Relaxed crystal structures

LuCo5P3 (Pnma), relaxed in r2SCAN:
{"group": "Pnma", "cell": {"a": 11.594, "b": 3.612, "c": 10.123}, "sites": [["Lu", "4c", 0.2021, 0.25, 0.0811], ["Co", "4c", 0.1757, 0.25, 0.7781], ["Co", "4c", 0.1987, 0.25, 0.3823], ["Co", "4c", 0.4326, 0.25, 0.9658], ["Co", "4c", 0.4867, 0.25, 0.5936], ["Co", "4c", 0.4906, 0.25, 0.2129], ["P", "4c", 0.1146, 0.25, 0.5799], ["P", "4c", 0.367, 0.25, 0.768], ["P", "4c", 0.3913, 0.25, 0.3993]]}

Lu2Co17 (P63/mmc), relaxed in r2SCAN:
{"group": "P6_3/mmc", "cell": {"a": 8.197, "c": 8.032}, "sites": [["Lu", "2b", 0, 0, 0.25], ["Lu", "2d", "1/3", "2/3", 0.75], ["Co", "4f", "1/3", "2/3", 0.1082], ["Co", "6g", 0.5, 0, 0], ["Co", "12j", 0.3298, 0.9593, 0.25], ["Co", "12k", 0.1655, 0.331, 0.9821]]}

LuCo5 (F-43m), relaxed in r2SCAN:
{"group": "F-43m", "cell": {"a": 6.792}, "sites": [["Lu", "4a", 0, 0, 0], ["Co", "4c", 0.25, 0.25, 0.25], ["Co", "16e", 0.625, 0.625, 0.625]]}

Lu6Co22P (Fm-3m), relaxed in r2SCAN:
{"group": "Fm-3m", "cell": {"a": 11.619}, "sites": [["Lu", "24e", 0.2101, 0, 0], ["P", "4b", 0.5, 0.5, 0.5], ["Co", "24d", 0, 0.25, 0.25], ["Co", "32f", 0.3772, 0.3772, 0.3772], ["Co", "32f", 0.1754, 0.1754, 0.1754]]}

Co8P (I4/mmm), relaxed in r2SCAN:
{"group": "I4/mmm", "cell": {"a": 7.447, "c": 3.478}, "sites": [["P", "2a", 0, 0, 0], ["Co", "8h", 0.3322, 0.3322, 0], ["Co", "8i", 0.3362, 0, 0]]}

LuCo3 (R-3m), relaxed in r2SCAN:
{"group": "R-3m", "cell": {"a": 4.969, "c": 23.593}, "sites": [["Lu", "3a", 0, 0, 0], ["Lu", "6c", 0, 0, 0.1416], ["Co", "3b", 0, 0, 0.5], ["Co", "6c", 0, 0, 0.3307], ["Co", "18h", 0.4989, 0.5011, 0.0823]]}

Lu2Co12P7 (P-6), relaxed in r2SCAN:
{"group": "P-6", "cell": {"a": 8.889, "c": 3.55}, "sites": [["Lu", "1c", "1/3", "2/3", 0], ["Lu", "1f", "2/3", "1/3", 0.5], ["Co", "3j", 0.4333, 0.0602, 0], ["Co", "3j", 0.1549, 0.2732, 0], ["Co", "3k", 0.3828, 0.4345, 0.5], ["Co", "3k", 0.2297, 0.0996, 0.5], ["P", "3j", 0.4107, 0.2958, 0], ["P", "3k", 0.1142, 0.4059, 0.5], ["P", "1a", 0, 0, 0]]}
